Relaxed crystal structures

U2IrC2 (I4/mmm), relaxed in r2SCAN:
{"group": "I4/mmm", "cell": {"a": 3.494, "c": 12.516}, "sites": [["U", "4e", 0, 0, 0.3542], ["Ir", "2a", 0, 0, 0], ["C", "4e", 0, 0, 0.1697]]}

BaFeIrAs2 (I-4m2), relaxed in r2SCAN:
{"group": "I-4m2", "cell": {"a": 4.046, "c": 13.026}, "sites": [["Ba", "2a", 0, 0, 0], ["Fe", "2c", 0, 0.5, 0.25], ["Ir", "2d", 0, 0.5, 0.75], ["As", "4e", 0, 0, 0.3557]]}

Ba3CoIr2O9 (P63/mmc), relaxed in r2SCAN:
{"group": "P6_3/mmc", "cell": {"a": 5.737, "c": 14.203}, "sites": [["Ba", "2b", 0, 0, 0.25], ["Ba", "4f", "1/3", "2/3", 0.0868], ["Co", "2a", 0, 0, 0], ["Ir", "4f", "1/3", "2/3", 0.6549], ["O", "6h", 0.5144, 0.0288, 0.25], ["O", "12k", 0.1685, 0.337, 0.5801]]}

Ca2RhIrO6 (P21/c), relaxed in r2SCAN:
{"group": "P2_1/n", "cell": {"a": 5.307, "b": 5.602, "c": 7.651, "beta": 90.47}, "sites": [["Ca", "4e", 0.9813, 0.0646, 0.2513], ["Rh", "2b", 0.5, 0, 0], ["Ir", "2c", 0, 0.5, 0], ["O", "4e", 0.1059, 0.4607, 0.2468], ["O", "4e", 0.6959, 0.3068, 0.051], ["O", "4e", 0.6875, 0.2983, 0.4452]]}

Sr4CoIr3O12 (P-1), relaxed in r2SCAN:
{"group": "P-1", "cell": {"a": 5.589, "b": 5.541, "c": 7.861, "alpha": 90.84, "beta": 90.17, "gamma": 90.49}, "sites": [["Sr", "2i", 0.0037, 0.5164, 0.2397], ["Sr", "2i", 0.505, 0.014, 0.2398], ["Co", "1a", 0, 0, 0], ["Ir", "1b", 0, 0, 0.5], ["Ir", "1e", 0.5, 0.5, 0], ["Ir", "1h", 0.5, 0.5, 0.5], ["O", "2i", 0.0405, 0.0046, 0.7438], ["O", "2i", 0.1925, 0.3077, 0.4766], ["O", "2i", 0.2463, 0.254, 0.0209], ["O", "2i", 0.2596, 0.7502, 0.0219], ["O", "2i", 0.306, 0.8097, 0.4749], ["O", "2i", 0.4421, 0.5067, 0.7505]]}
